Relaxed crystal structures

CaCrN2 (I-42d), relaxed in r2SCAN:
{"group": "I-42d", "cell": {"a": 5.376, "c": 7.237}, "sites": [["Cr", "4a", 0, 0, 0], ["Ca", "4b", 0, 0, 0.5], ["N", "8d", 0.1669, 0.25, 0.125]]}

AlCr3N4 (Pm-3m), relaxed in r2SCAN:
{"group": "Pm-3m", "cell": {"a": 4.129}, "sites": [["Al", "1a", 0, 0, 0], ["Cr", "3c", 0, 0.5, 0.5], ["N", "1b", 0.5, 0.5, 0.5], ["N", "3d", 0.5, 0, 0]]}

CrNbN2 (P63/mmc), relaxed in r2SCAN:
{"group": "P6_3/mmc", "cell": {"a": 2.961, "c": 10.344}, "sites": [["Cr", "2a", 0, 0, 0], ["Nb", "2d", "1/3", "2/3", 0.75], ["N", "4f", "1/3", "2/3", 0.1155]]}

Cr2NbN3 (P-6m2), relaxed in r2SCAN:
{"group": "P-6m2", "cell": {"a": 2.936, "c": 7.646}, "sites": [["Nb", "1a", 0, 0, 0], ["Cr", "2i", "2/3", "1/3", 0.3402], ["N", "2h", "1/3", "2/3", 0.1831], ["N", "1b", 0, 0, 0.5]]}

CrNbN2 (P63/mmc), relaxed in r2SCAN:
{"group": "P6_3/mmc", "cell": {"a": 2.923, "c": 10.729}, "sites": [["Cr", "2a", 0, 0, 0], ["Nb", "2b", 0, 0, 0.25], ["N", "4f", "1/3", "2/3", 0.116]]}

Cr4NbN5 (P-6m2), relaxed in r2SCAN:
{"group": "P-6m2", "cell": {"a": 2.911, "c": 12.666}, "sites": [["Nb", "1a", 0, 0, 0], ["Cr", "2i", "2/3", "1/3", 0.2064], ["Cr", "2i", "2/3", "1/3", 0.3991], ["N", "2h", "1/3", "2/3", 0.111], ["N", "2g", 0, 0, 0.3032], ["N", "1d", "1/3", "2/3", 0.5]]}

Cr4TaN5 (P-6m2), relaxed in r2SCAN:
{"group": "P-6m2", "cell": {"a": 2.909, "c": 12.678}, "sites": [["Ta", "1a", 0, 0, 0], ["Cr", "2i", "2/3", "1/3", 0.2066], ["Cr", "2i", "2/3", "1/3", 0.3991], ["N", "2h", "1/3", "2/3", 0.1106], ["N", "2g", 0, 0, 0.3033], ["N", "1d", "1/3", "2/3", 0.5]]}
